Relaxed structures from a DFT study of interstitial O in amorphous In-Ga-Zn oxide (In:Ga:Zn = 4:1:1)

They can include metastable forms and reference structures, such as a clean host or a free molecule. Learned potentials proposed many of the starting structures, and made any amorphous part.

A periodic cell (Ga12In48O103Zn12, charge -2), relaxed in HSE06:
175
Lattice="13.2307 0 0 0 13.2307 0 0 0 13.2307" pbc="T T T"
O 5.582 4.237 0.021
O 6.064 7.14 0.002
Ga 2.588 9.962 0.163
O 0.783 9.718 0.312
O 10.898 4.635 0.363
In 7.287 8.803 0.405
O 6.375 12.436 0.418
In 8.028 0.483 0.494
Ga 10.633 2.822 0.541
O 3.456 2.097 0.637
In 9.406 6.068 0.62
Ga 12.759 8.333 0.89
In 4.665 5.899 1.036
In 12.871 11.374 0.956
In 7.319 3.627 1.134
O 11.513 9.748 1.081
O 8.721 10.152 1.111
O 1.028 12.958 1.232
O 8.923 2.238 1.285
O 11.169 7.103 1.438
In 1.938 3.428 1.501
O 11.375 12.802 1.49
O 3.671 12.935 1.528
Zn 5.135 11.662 1.724
O 3.368 10.374 1.752
O 8.34 7.577 1.932
O 0.382 5.124 1.955
In 12.764 1.138 2.051
Ga 4.539 1.198 2.124
O 6.205 2.044 2.126
O 6.14 9.921 2.085
O 3.247 4.81 2.213
O 3.627 7.367 2.168
O 11.321 2.654 2.322
O 8.654 4.833 2.285
In 10.068 8.798 2.273
Zn 1.925 6.408 2.408
O 0.453 7.751 2.448
O 5.988 5.215 2.6
Zn 2.226 11.83 2.574
O 8.317 12.947 2.65
In 7.724 10.951 2.903
O 0.954 2.371 3.017
In 4.497 8.999 2.969
O 0.397 10.846 3.097
In 12.109 6.229 3.204
In 10.345 12.477 3.23
O 3.748 2.234 3.416
In 7.542 6.387 3.444
O 5.521 12.934 3.36
In 9.96 3.58 3.541
In 4.765 3.994 3.734
O 9.691 10.455 3.651
In 7.108 1.116 3.888
O 11.411 8.22 3.894
O 12.148 0.179 4.005
In 0.098 9.054 4.057
O 10.502 5.425 4.277
O 5.903 7.912 4.339
O 1.968 12.68 4.29
O 3.889 10.252 4.485
In 2.34 1.387 4.572
O 8.57 2.486 4.61
Zn 0.087 3.579 4.653
O 0.193 5.567 4.768
O 8.621 7.85 4.876
O 6.932 10.848 4.941
In 0.159 11.966 4.939
O 5.981 2.742 5.048
In 5.046 11.958 5.15
O 3.975 5.172 5.208
O 7.548 5.323 5.224
Zn 4.67 6.855 5.232
O 9.701 12.927 5.163
O 1.507 8.086 5.266
O 11.596 2.946 5.424
In 10.367 9.241 5.423
O 12.284 10.224 5.638
In 11.238 0.921 5.802
O 1.321 2.597 5.776
Ga 7.588 3.578 5.797
In 7.13 8.942 5.818
O 6.676 0.163 5.942
O 3.824 0.34 6.012
In 9.383 6.143 6.017
Ga 0.909 6.535 6.148
In 2.923 9.447 6.13
In 8.269 12.08 6.318
O 1.537 10.921 6.647
O 10.656 7.6 6.727
O 8.879 10.062 6.682
In 5.312 1.674 6.783
O 3.847 7.718 6.771
O 12.639 12.854 6.773
O 9.359 4.242 6.958
Zn 3.628 4.839 7.03
O 4.411 10.943 7.01
O 1.643 5.133 7.224
In 2.754 12.411 7.422
O 6.918 3.399 7.543
In 11.205 3.423 7.506
Zn 12.907 10.822 7.519
O 10.316 1.497 7.587
O 3.837 2.995 7.579
In 1.657 2.857 7.764
O 0.323 7.249 7.792
O 6.411 8.681 7.813
O 8.162 6.306 8.046
O 8.879 12.211 8.34
O 1.96 0.856 8.402
O 12.86 2.429 8.364
In 11.683 7.773 8.426
Ga 8.176 4.502 8.529
O 12.076 5.164 8.535
In 4.746 7.383 8.595
Zn 9.538 10.365 8.553
In 12.989 0.429 8.728
O 11.513 9.892 8.651
O 5.314 1.106 8.818
O 4.332 5.398 8.788
Ga 0.706 5.567 8.82
In 5.052 10.622 8.932
Ga 9.729 0.51 9.001
Zn 5.383 3.476 9.029
Ga 7.605 7.755 8.966
O 0.382 11.775 9.233
O 3.407 11.97 9.395
Zn 6.848 0.224 9.572
O 8.869 8.862 9.609
O 1.488 3.863 9.661
O 9.65 4.132 9.727
O 8.34 1.317 9.849
O 4.138 8.969 9.769
In 3.46 0.986 9.944
O 11.256 0.084 9.962
O 6.969 4.191 10.086
O 1.684 6.417 10.148
O 6.293 11.706 10.109
Ga 11.133 5.111 10.166
O 6.339 7.205 10.22
O 10.961 7.002 10.258
Zn 2.011 11.078 10.394
O 0.793 9.588 10.503
O 4.148 3.018 10.614
In 3.101 4.877 10.574
In 12.278 10.748 10.554
Ga 9.844 8.279 11.094
In 8.45 2.966 11.204
O 1.683 1.119 11.277
O 12.391 4.432 11.267
In 0.496 2.814 11.429
In 1.318 7.919 11.452
O 10.662 9.842 11.499
In 6.475 5.558 11.68
In 4.846 8.141 11.651
O 4.398 0.429 11.762
O 4.292 6.026 11.766
In 5.362 11.775 11.989
In 11.178 0.388 12.124
O 10.146 2.202 12.072
O 2.974 11.379 12.22
O 12.441 11.982 12.2
O 5.882 9.784 12.343
In 4.999 2.388 12.427
O 7.032 1.968 12.473
O 8.855 7.655 12.466
O 2.997 8.405 12.537
O 8.192 4.747 12.616
O 9.405 12.624 12.626
O 13.146 7.18 12.73
O 1.451 4.086 12.789
In 2.525 0.205 13.011
Zn 9.98 10.843 13.018
O 12.48 1.901 13.152
In 12.845 5.194 13.221
